Relaxed structures from a DFT study of the etch step (*Si)2(*SiH)SiH + H2O(g) + H2O(g) → (*Si)(*SiH)SiH(OH) + *SiH + H2O(g) (H2O breaking the Si-Si back bond, with a second H2O as the proton's relay) on Si(100)-(2×1), with one H on each dimer atom

They can include metastable forms and reference structures, such as a clean host or a free molecule. Learned potentials proposed many of the starting structures, and made any amorphous part.

A slab (H28O2Si56), relaxed in r2SCAN+rVV10 with the first 32 atoms held:
86
Lattice="10.8715 0 0 0 10.8715 0 0 0 25" pbc="T T F"
H 0.806 0.806 6.005
H 6.239 0.804 6
H 1.912 1.912 6.005
H 7.35 1.914 6
H 3.524 3.524 6.005
H 8.957 3.522 6
H 4.63 4.63 6.005
H 10.068 4.632 6
H 0.804 6.239 6
H 6.242 6.242 6.005
H 7.348 7.348 6.005
H 1.914 7.35 6
H 3.522 8.957 6
H 8.959 8.959 6.005
H 4.632 10.068 6
H 10.066 10.066 6.005
Si 0 0 6.928
Si 5.436 0 6.928
Si 2.718 2.718 6.928
Si 8.154 2.718 6.928
Si 0 5.436 6.928
Si 5.436 5.436 6.928
Si 2.718 8.154 6.928
Si 8.154 8.154 6.928
Si 4.077 1.359 8.287
Si 9.513 1.359 8.287
Si 1.359 4.077 8.287
Si 6.795 4.077 8.287
Si 4.077 6.795 8.287
Si 9.513 6.795 8.287
Si 1.359 9.513 8.287
Si 6.795 9.513 8.287
Si 8.131 0.023 9.642
Si 5.458 2.697 9.643
Si 10.85 2.742 9.642
Si 8.177 5.415 9.643
Si 2.696 5.459 9.646
Si 0.025 8.13 9.645
Si 5.411 8.175 9.643
Si 2.74 10.845 9.642
Si 1.359 1.357 10.914
Si 4.08 4.08 10.922
Si 6.791 6.793 10.917
Si 9.514 9.514 10.918
Si 6.793 1.358 11.08
Si 9.521 4.087 11.08
Si 1.364 6.797 11.088
Si 4.065 9.5 11.084
Si 2.719 2.714 12.228
Si 5.428 5.448 12.244
Si 8.15 8.154 12.228
Si 0.005 10.87 12.235
Si 8.159 2.728 12.467
Si 0.009 5.442 12.493
Si 2.715 8.145 12.508
Si 5.428 10.86 12.468
Si 9.583 1.294 13.708
Si 4.004 1.422 13.71
Si 1.451 4.003 13.726
Si 6.728 4.152 13.711
Si 9.439 6.882 13.725
Si 6.855 9.431 13.712
Si 1.274 9.583 13.74
Si 4.148 6.714 13.763
Si 2.21 0.508 14.938
Si 0.509 2.211 14.926
Si 4.956 3.194 14.923
Si 7.644 5.95 14.929
Si 10.32 8.702 14.937
Si 8.626 10.394 14.918
Si 3.261 4.887 14.951
Si 5.94 7.653 14.961
H 2.583 0.145 16.342
H 0.134 2.594 16.328
H 5.338 2.809 16.315
H 8.042 5.567 16.325
O 2.499 7.806 16.344
H 8.25 10.773 16.313
H 2.924 5.174 16.373
H 5.601 8.036 16.361
H 10.621 8.379 16.363
H 1.769 7.197 16.535
O 0.33 5.784 16.645
H 0.489 4.837 16.726
H 10.242 5.881 16.664
H 2.229 8.643 16.732

A slab (H28O2Si56), relaxed in r2SCAN+rVV10 with the first 32 atoms held:
86
Lattice="10.8715 0 0 0 10.8715 0 0 0 25" pbc="T T F"
H 0.806 0.806 6.005
H 6.239 0.804 6
H 1.912 1.912 6.005
H 7.35 1.914 6
H 3.524 3.524 6.005
H 8.957 3.522 6
H 4.63 4.63 6.005
H 10.068 4.632 6
H 0.804 6.239 6
H 6.242 6.242 6.005
H 7.348 7.348 6.005
H 1.914 7.35 6
H 3.522 8.957 6
H 8.959 8.959 6.005
H 4.632 10.068 6
H 10.066 10.066 6.005
Si 0 0 6.928
Si 5.436 0 6.928
Si 2.718 2.718 6.928
Si 8.154 2.718 6.928
Si 0 5.436 6.928
Si 5.436 5.436 6.928
Si 2.718 8.154 6.928
Si 8.154 8.154 6.928
Si 4.077 1.359 8.287
Si 9.513 1.359 8.287
Si 1.359 4.077 8.287
Si 6.795 4.077 8.287
Si 4.077 6.795 8.287
Si 9.513 6.795 8.287
Si 1.359 9.513 8.287
Si 6.795 9.513 8.287
Si 8.128 0.024 9.644
Si 5.454 2.695 9.644
Si 10.85 2.741 9.645
Si 8.182 5.411 9.641
Si 2.695 5.457 9.645
Si 0.025 8.125 9.641
Si 5.412 8.179 9.643
Si 2.74 10.854 9.644
Si 1.363 1.365 10.924
Si 4.07 4.072 10.925
Si 6.8 6.794 10.909
Si 9.514 9.508 10.909
Si 6.787 1.359 11.083
Si 9.516 4.077 11.085
Si 1.358 6.791 11.086
Si 4.077 9.52 11.083
Si 5.445 5.433 12.219
Si 8.152 8.156 12.228
Si 0.004 10.862 12.22
Si 2.705 2.729 12.26
Si 5.426 0.01 12.495
Si 8.152 2.715 12.476
Si 0.007 5.429 12.495
Si 2.719 8.158 12.476
Si 9.594 1.277 13.697
Si 3.987 1.441 13.75
Si 6.715 4.145 13.721
Si 4.16 6.718 13.695
Si 9.438 6.871 13.717
Si 6.87 9.44 13.722
Si 1.293 9.596 13.723
Si 1.424 4.005 13.775
Si 3.237 4.956 14.945
Si 7.639 5.947 14.924
Si 5.936 7.649 14.931
Si 10.363 8.669 14.923
Si 8.661 10.373 14.932
Si 2.195 0.51 14.972
Si 0.479 2.196 14.959
Si 4.923 3.239 14.956
H 10.85 2.512 16.323
H 2.935 5.446 16.319
H 8.015 5.57 16.328
H 5.558 8.018 16.328
H 10.737 8.291 16.327
H 8.294 10.751 16.329
H 2.568 0.105 16.356
H 5.316 2.877 16.352
H 10.121 5.104 16.825
O 0.201 5.254 16.833
H 0.296 6.211 16.783
H 1.555 3.856 17.409
O 2.168 3.11 17.501
H 2.945 3.483 17.924

A slab (H28O2Si56), relaxed in r2SCAN+rVV10 with the first 32 atoms held:
86
Lattice="10.8715 0 0 0 10.8715 0 0 0 25" pbc="T T F"
H 0.806 0.806 6.005
H 6.239 0.804 6
H 1.912 1.912 6.005
H 7.35 1.914 6
H 3.524 3.524 6.005
H 8.957 3.522 6
H 4.63 4.63 6.005
H 10.068 4.632 6
H 0.804 6.239 6
H 6.242 6.242 6.005
H 7.348 7.348 6.005
H 1.914 7.35 6
H 3.522 8.957 6
H 8.959 8.959 6.005
H 4.632 10.068 6
H 10.066 10.066 6.005
Si 0 0 6.928
Si 5.436 0 6.928
Si 2.718 2.718 6.928
Si 8.154 2.718 6.928
Si 0 5.436 6.928
Si 5.436 5.436 6.928
Si 2.718 8.154 6.928
Si 8.154 8.154 6.928
Si 4.077 1.359 8.287
Si 9.513 1.359 8.287
Si 1.359 4.077 8.287
Si 6.795 4.077 8.287
Si 4.077 6.795 8.287
Si 9.513 6.795 8.287
Si 1.359 9.513 8.287
Si 6.795 9.513 8.287
Si 8.127 0.024 9.642
Si 5.456 2.695 9.644
Si 10.85 2.742 9.644
Si 8.178 5.413 9.643
Si 2.695 5.457 9.644
Si 0.024 8.127 9.642
Si 5.413 8.179 9.643
Si 2.742 10.85 9.644
Si 1.364 1.363 10.919
Si 4.075 4.075 10.921
Si 6.795 6.796 10.916
Si 9.51 9.51 10.91
Si 6.79 1.359 11.084
Si 9.515 4.078 11.084
Si 1.36 6.792 11.084
Si 4.078 9.515 11.086
Si 2.721 2.717 12.248
Si 5.437 5.437 12.229
Si 8.155 8.155 12.233
Si 10.87 10.869 12.218
Si 5.431 0.005 12.493
Si 8.15 2.72 12.477
Si 0.005 5.432 12.491
Si 2.72 8.151 12.48
Si 9.591 1.284 13.703
Si 1.44 4.001 13.745
Si 6.713 4.15 13.719
Si 4.152 6.714 13.722
Si 9.436 6.869 13.725
Si 6.87 9.436 13.727
Si 1.285 9.593 13.708
Si 4.001 1.439 13.75
Si 2.202 0.498 14.949
Si 0.497 2.204 14.942
Si 7.645 5.938 14.938
Si 5.943 7.642 14.94
Si 10.37 8.666 14.93
Si 8.668 10.369 14.93
Si 4.94 3.228 14.968
Si 3.236 4.929 14.96
H 2.573 0.053 16.323
H 0.037 2.585 16.309
H 5.374 2.866 16.345
H 2.864 5.357 16.342
H 8.022 5.56 16.333
H 5.566 8.017 16.336
H 10.751 8.304 16.331
H 8.31 10.754 16.332
O 2.72 2.593 17.373
H 2.061 2.044 17.833
H 2.823 3.379 17.916
H 10.817 1.025 18
H 0.993 10.838 18.318
O 0.747 0.876 18.512

A slab (H28O2Si56), relaxed in r2SCAN+rVV10 with the first 32 atoms held:
86
Lattice="10.8715 0 0 0 10.8715 0 0 0 25" pbc="T T F"
H 0.806 0.806 6.005
H 6.239 0.804 6
H 1.912 1.912 6.005
H 7.35 1.914 6
H 3.524 3.524 6.005
H 8.957 3.522 6
H 4.63 4.63 6.005
H 10.068 4.632 6
H 0.804 6.239 6
H 6.242 6.242 6.005
H 7.348 7.348 6.005
H 1.914 7.35 6
H 3.522 8.957 6
H 8.959 8.959 6.005
H 4.632 10.068 6
H 10.066 10.066 6.005
Si 0 0 6.928
Si 5.436 0 6.928
Si 2.718 2.718 6.928
Si 8.154 2.718 6.928
Si 0 5.436 6.928
Si 5.436 5.436 6.928
Si 2.718 8.154 6.928
Si 8.154 8.154 6.928
Si 4.077 1.359 8.287
Si 9.513 1.359 8.287
Si 1.359 4.077 8.287
Si 6.795 4.077 8.287
Si 4.077 6.795 8.287
Si 9.513 6.795 8.287
Si 1.359 9.513 8.287
Si 6.795 9.513 8.287
Si 8.132 0.021 9.643
Si 5.458 2.695 9.642
Si 10.849 2.744 9.642
Si 8.179 5.414 9.643
Si 2.694 5.459 9.645
Si 0.022 8.131 9.645
Si 5.413 8.175 9.642
Si 2.74 10.847 9.642
Si 1.359 1.361 10.914
Si 4.076 4.075 10.918
Si 6.798 6.796 10.917
Si 9.509 9.509 10.922
Si 6.796 1.36 11.08
Si 9.524 4.09 11.084
Si 1.354 6.792 11.088
Si 4.068 9.503 11.08
Si -0.001 0.004 12.228
Si 2.712 2.72 12.236
Si 5.439 5.435 12.228
Si 8.161 8.141 12.243
Si 8.162 2.729 12.468
Si 0.002 5.445 12.508
Si 2.709 8.147 12.493
Si 5.43 10.862 12.467
Si 9.586 1.296 13.71
Si 4.006 1.423 13.707
Si 1.443 4.007 13.742
Si 6.735 4.158 13.712
Si 4.151 6.707 13.725
Si 6.861 9.437 13.71
Si 1.266 9.586 13.726
Si 9.441 6.875 13.762
Si 2.209 0.507 14.926
Si 0.508 2.21 14.939
Si 4.964 3.195 14.917
Si 3.27 4.887 14.938
Si 5.946 7.639 14.93
Si 8.633 10.395 14.922
Si 7.649 5.937 14.961
Si 10.327 8.703 14.95
H 2.584 0.123 16.328
H 0.135 2.571 16.343
H 5.34 2.816 16.313
O 0.22 5.772 16.332
H 5.55 8.023 16.326
H 8.251 10.78 16.314
H 2.972 5.209 16.364
H 7.989 5.555 16.36
H 10.663 8.415 16.371
H 0.937 6.396 16.526
H 3.327 7.675 16.671
O 2.371 7.794 16.654
H 2.232 8.745 16.719
H 0.485 4.951 16.757

A slab (H26OSi56), relaxed in r2SCAN+rVV10 with the first 32 atoms held:
83
Lattice="10.8715 0 0 0 10.8715 0 0 0 25" pbc="T T F"
H 0.806 0.806 6.005
H 6.239 0.804 6
H 1.912 1.912 6.005
H 7.35 1.914 6
H 3.524 3.524 6.005
H 8.957 3.522 6
H 4.63 4.63 6.005
H 10.068 4.632 6
H 0.804 6.239 6
H 6.242 6.242 6.005
H 7.348 7.348 6.005
H 1.914 7.35 6
H 3.522 8.957 6
H 8.959 8.959 6.005
H 4.632 10.068 6
H 10.066 10.066 6.005
Si 0 0 6.928
Si 5.436 0 6.928
Si 2.718 2.718 6.928
Si 8.154 2.718 6.928
Si 0 5.436 6.928
Si 5.436 5.436 6.928
Si 2.718 8.154 6.928
Si 8.154 8.154 6.928
Si 4.077 1.359 8.287
Si 9.513 1.359 8.287
Si 1.359 4.077 8.287
Si 6.795 4.077 8.287
Si 4.077 6.795 8.287
Si 9.513 6.795 8.287
Si 1.359 9.513 8.287
Si 6.795 9.513 8.287
Si 8.13 0.026 9.641
Si 5.458 2.703 9.644
Si 10.856 2.735 9.635
Si 8.146 5.427 9.631
Si 2.698 5.462 9.644
Si 0.036 8.13 9.642
Si 5.41 8.174 9.654
Si 2.749 10.831 9.655
Si 1.375 1.358 10.918
Si 4.092 4.099 10.925
Si 6.774 6.79 10.946
Si 9.526 9.518 10.901
Si 9.475 4.069 11.021
Si 6.787 1.361 11.079
Si 1.371 6.795 11.092
Si 4.072 9.482 11.123
Si 2.741 2.731 12.224
Si 8.16 8.173 12.212
Si 0.021 10.863 12.228
Si 5.428 5.429 12.3
Si 10.793 5.445 12.393
Si 5.425 0.017 12.489
Si 8.17 2.715 12.461
Si 2.735 8.099 12.567
Si 1.294 3.964 13.579
Si 9.601 1.279 13.704
Si 4.006 1.474 13.745
Si 6.775 4.144 13.734
Si 9.444 6.893 13.698
Si 6.912 9.487 13.695
Si 1.3 9.594 13.739
Si 4.208 6.692 13.874
H 2.152 4.898 14.359
Si 0.494 2.214 14.928
Si 7.687 5.968 14.937
Si 6.031 7.721 14.93
Si 10.376 8.668 14.94
Si 8.684 10.381 14.936
Si 2.214 0.53 14.951
Si 5.106 3.117 15.03
Si 4.01 5.132 15.718
H 5.687 2.499 16.261
H 0.115 2.653 16.305
H 1.875 4.709 16.331
H 8.085 5.6 16.328
H 5.692 8.116 16.328
H 10.738 8.27 16.332
H 8.292 10.763 16.324
H 2.577 0.17 16.353
O 2.69 5.053 16.705
H 5.028 5.656 16.675

A slab (H26OSi56), relaxed in r2SCAN+rVV10 with the first 32 atoms held:
83
Lattice="10.8715 0 0 0 10.8715 0 0 0 25" pbc="T T F"
H 0.806 0.806 6.005
H 6.239 0.804 6
H 1.912 1.912 6.005
H 7.35 1.914 6
H 3.524 3.524 6.005
H 8.957 3.522 6
H 4.63 4.63 6.005
H 10.068 4.632 6
H 0.804 6.239 6
H 6.242 6.242 6.005
H 7.348 7.348 6.005
H 1.914 7.35 6
H 3.522 8.957 6
H 8.959 8.959 6.005
H 4.632 10.068 6
H 10.066 10.066 6.005
Si 0 0 6.928
Si 5.436 0 6.928
Si 2.718 2.718 6.928
Si 8.154 2.718 6.928
Si 0 5.436 6.928
Si 5.436 5.436 6.928
Si 2.718 8.154 6.928
Si 8.154 8.154 6.928
Si 4.077 1.359 8.287
Si 9.513 1.359 8.287
Si 1.359 4.077 8.287
Si 6.795 4.077 8.287
Si 4.077 6.795 8.287
Si 9.513 6.795 8.287
Si 1.359 9.513 8.287
Si 6.795 9.513 8.287
Si 8.13 0.026 9.642
Si 5.458 2.703 9.645
Si 10.855 2.735 9.635
Si 8.149 5.425 9.632
Si 2.698 5.462 9.645
Si 0.036 8.13 9.642
Si 5.41 8.174 9.653
Si 2.749 10.831 9.653
Si 1.373 1.356 10.914
Si 4.088 4.096 10.926
Si 6.775 6.791 10.945
Si 9.525 9.517 10.903
Si 9.478 4.071 11.027
Si 6.789 1.362 11.08
Si 1.369 6.793 11.093
Si 4.073 9.485 11.119
Si 2.729 2.731 12.221
Si 8.161 8.171 12.214
Si 0.019 10.865 12.227
Si 5.428 5.428 12.295
Si 10.801 5.44 12.402
Si 5.426 0.018 12.488
Si 8.173 2.714 12.464
Si 2.731 8.106 12.56
Si 1.308 3.97 13.599
Si 9.613 1.288 13.709
Si 3.999 1.471 13.736
Si 6.774 4.146 13.733
Si 9.447 6.891 13.699
Si 6.915 9.491 13.695
Si 1.299 9.598 13.739
Si 4.212 6.707 13.859
H 2.2 4.903 14.332
Si 0.499 2.23 14.945
Si 7.686 5.968 14.938
Si 6.034 7.724 14.928
Si 10.375 8.669 14.938
Si 8.689 10.387 14.932
Si 2.209 0.534 14.952
Si 5.09 3.123 15.015
Si 3.973 5.131 15.666
H 2.585 0.165 16.349
H 5.65 2.526 16.268
H 0.101 2.64 16.322
H 8.078 5.601 16.331
H 5.687 8.116 16.326
H 10.736 8.275 16.332
H 8.295 10.763 16.323
O 2.572 5.012 16.557
H 4.979 5.645 16.658
H 2.687 5.262 17.477

A slab (H26OSi56), relaxed in r2SCAN+rVV10 with the first 32 atoms held:
83
Lattice="10.8715 0 0 0 10.8715 0 0 0 25" pbc="T T F"
H 0.806 0.806 6.005
H 6.239 0.804 6
H 1.912 1.912 6.005
H 7.35 1.914 6
H 3.524 3.524 6.005
H 8.957 3.522 6
H 4.63 4.63 6.005
H 10.068 4.632 6
H 0.804 6.239 6
H 6.242 6.242 6.005
H 7.348 7.348 6.005
H 1.914 7.35 6
H 3.522 8.957 6
H 8.959 8.959 6.005
H 4.632 10.068 6
H 10.066 10.066 6.005
Si 0 0 6.928
Si 5.436 0 6.928
Si 2.718 2.718 6.928
Si 8.154 2.718 6.928
Si 0 5.436 6.928
Si 5.436 5.436 6.928
Si 2.718 8.154 6.928
Si 8.154 8.154 6.928
Si 4.077 1.359 8.287
Si 9.513 1.359 8.287
Si 1.359 4.077 8.287
Si 6.795 4.077 8.287
Si 4.077 6.795 8.287
Si 9.513 6.795 8.287
Si 1.359 9.513 8.287
Si 6.795 9.513 8.287
Si 2.728 0.006 9.632
Si 8.128 0.024 9.642
Si 5.45 2.695 9.645
Si 2.692 5.456 9.645
Si 0.024 8.118 9.642
Si 5.418 8.17 9.635
Si 10.851 2.743 9.654
Si 8.195 5.404 9.652
Si 1.363 1.379 10.945
Si 4.058 4.066 10.926
Si 6.8 6.782 10.912
Si 9.508 9.5 10.903
Si 4.083 9.547 11.027
Si 6.791 1.365 11.08
Si 9.54 4.08 11.12
Si 1.36 6.785 11.093
Si 5.425 5.426 12.218
Si 8.16 8.135 12.228
Si 10.854 10.865 12.215
Si 2.726 2.726 12.296
Si 2.713 8.224 12.402
Si 8.135 2.728 12.488
Si 5.44 10.852 12.465
Si 0.047 5.422 12.56
Si 4.183 6.844 13.596
Si 9.534 1.239 13.696
Si 4.007 1.379 13.733
Si 6.681 4.155 13.736
Si 9.427 6.854 13.739
Si 6.864 9.411 13.71
Si 1.262 9.578 13.7
Si 1.446 3.942 13.861
H 3.249 5.944 14.317
Si 2.185 0.467 14.939
Si 0.43 2.12 14.929
Si 5.921 7.653 14.946
Si 10.355 8.65 14.938
Si 8.637 10.336 14.933
Si 5.029 3.063 15.016
Si 7.618 5.944 14.953
Si 3.023 4.185 15.668
H 2.553 0.075 16.332
H 0.038 2.466 16.328
H 5.628 2.504 16.268
H 7.988 5.568 16.35
H 5.511 8.052 16.323
H 10.749 8.289 16.332
H 8.261 10.73 16.324
O 3.156 5.591 16.549
H 2.505 3.19 16.668
H 2.865 5.499 17.46

A slab (H26OSi56), relaxed in r2SCAN+rVV10 with the first 32 atoms held:
83
Lattice="10.8715 0 0 0 10.8715 0 0 0 25" pbc="T T F"
H 0.806 0.806 6.006
H 6.239 0.804 6
H 1.912 1.912 6.006
H 7.35 1.914 6
H 3.524 3.524 6.006
H 8.957 3.522 6
H 4.63 4.63 6.006
H 10.068 4.632 6
H 0.804 6.239 6
H 6.242 6.242 6.006
H 7.348 7.348 6.006
H 1.914 7.35 6
H 3.522 8.957 6
H 8.959 8.959 6.006
H 4.632 10.068 6
H 10.066 10.066 6.006
Si 0 0 6.928
Si 5.436 0 6.928
Si 2.718 2.718 6.928
Si 8.154 2.718 6.928
Si 0 5.436 6.928
Si 5.436 5.436 6.928
Si 2.718 8.154 6.928
Si 8.154 8.154 6.928
Si 4.077 1.359 8.287
Si 9.513 1.359 8.287
Si 1.359 4.077 8.287
Si 6.795 4.077 8.287
Si 4.077 6.795 8.287
Si 9.513 6.795 8.287
Si 1.359 9.513 8.287
Si 6.795 9.513 8.287
Si 2.727 0.008 9.631
Si 8.128 0.024 9.642
Si 5.451 2.695 9.645
Si 2.692 5.456 9.645
Si 0.025 8.118 9.642
Si 5.419 8.169 9.636
Si 10.851 2.744 9.654
Si 8.194 5.405 9.655
Si 1.363 1.38 10.946
Si 4.054 4.062 10.925
Si 6.795 6.779 10.918
Si 9.508 9.499 10.902
Si 4.084 9.551 11.022
Si 6.793 1.367 11.08
Si 9.543 4.081 11.123
Si 1.359 6.783 11.093
Si 5.422 5.412 12.224
Si 8.163 8.133 12.228
Si 10.852 10.866 12.212
Si 2.725 2.726 12.3
Si 2.709 8.233 12.393
Si 8.137 2.728 12.489
Si 5.439 10.855 12.462
Si 0.055 5.419 12.567
Si 4.189 6.859 13.58
Si 9.539 1.243 13.695
Si 4.009 1.379 13.734
Si 6.68 4.148 13.744
Si 9.431 6.854 13.739
Si 6.875 9.425 13.705
Si 1.26 9.581 13.698
Si 1.461 3.945 13.873
H 3.255 6.003 14.361
Si 2.186 0.467 14.937
Si 0.433 2.123 14.93
Si 5.94 7.659 14.927
Si 10.357 8.65 14.94
Si 8.645 10.342 14.936
Si 5.037 3.048 15.03
Si 7.624 5.939 14.951
Si 3.023 4.143 15.717
H 2.553 0.069 16.329
H 0.038 2.462 16.328
H 5.656 2.467 16.261
H 3.443 6.276 16.34
H 5.502 8.038 16.305
H 10.754 8.289 16.332
H 8.263 10.733 16.324
H 7.983 5.576 16.353
H 2.499 3.12 16.671
O 3.097 5.459 16.708

A slab (H26OSi56), relaxed in r2SCAN+rVV10 with the first 32 atoms held:
83
Lattice="10.8715 0 0 0 10.8715 0 0 0 25" pbc="T T F"
H 0.806 0.806 6.005
H 6.239 0.804 6
H 1.912 1.912 6.005
H 7.35 1.914 6
H 3.524 3.524 6.005
H 8.957 3.522 6
H 4.63 4.63 6.005
H 10.068 4.632 6
H 0.804 6.239 6
H 6.242 6.242 6.005
H 7.348 7.348 6.005
H 1.914 7.35 6
H 3.522 8.957 6
H 8.959 8.959 6.005
H 4.632 10.068 6
H 10.066 10.066 6.005
Si 0 0 6.928
Si 5.436 0 6.928
Si 2.718 2.718 6.928
Si 8.154 2.718 6.928
Si 0 5.436 6.928
Si 5.436 5.436 6.928
Si 2.718 8.154 6.928
Si 8.154 8.154 6.928
Si 4.077 1.359 8.287
Si 9.513 1.359 8.287
Si 1.359 4.077 8.287
Si 6.795 4.077 8.287
Si 4.077 6.795 8.287
Si 9.513 6.795 8.287
Si 1.359 9.513 8.287
Si 6.795 9.513 8.287
Si 2.728 0.006 9.632
Si 8.128 0.024 9.642
Si 5.45 2.695 9.645
Si 2.692 5.456 9.645
Si 0.024 8.118 9.642
Si 5.418 8.17 9.635
Si 10.851 2.743 9.653
Si 8.194 5.404 9.653
Si 1.363 1.379 10.945
Si 4.058 4.066 10.926
Si 6.799 6.781 10.913
Si 9.508 9.5 10.903
Si 4.083 9.547 11.026
Si 6.792 1.365 11.08
Si 9.54 4.08 11.12
Si 1.36 6.785 11.093
Si 5.424 5.425 12.219
Si 8.161 8.135 12.228
Si 10.854 10.865 12.215
Si 2.726 2.726 12.296
Si 2.713 8.224 12.402
Si 8.135 2.728 12.488
Si 5.44 10.852 12.465
Si 0.047 5.423 12.56
Si 4.184 6.845 13.597
Si 9.534 1.239 13.695
Si 4.007 1.38 13.734
Si 6.682 4.155 13.736
Si 9.427 6.854 13.74
Si 6.865 9.411 13.71
Si 1.262 9.578 13.7
Si 1.445 3.941 13.861
H 3.249 5.949 14.324
Si 2.186 0.467 14.939
Si 0.429 2.119 14.929
Si 5.922 7.653 14.946
Si 10.356 8.65 14.938
Si 8.637 10.336 14.933
Si 5.029 3.064 15.015
Si 7.618 5.943 14.952
Si 3.021 4.184 15.667
H 2.553 0.076 16.332
H 0.038 2.466 16.328
H 5.627 2.506 16.269
H 7.988 5.567 16.35
H 5.511 8.052 16.322
H 10.749 8.29 16.332
H 8.261 10.73 16.323
O 3.139 5.588 16.552
H 2.507 3.183 16.665
H 2.911 5.472 17.478
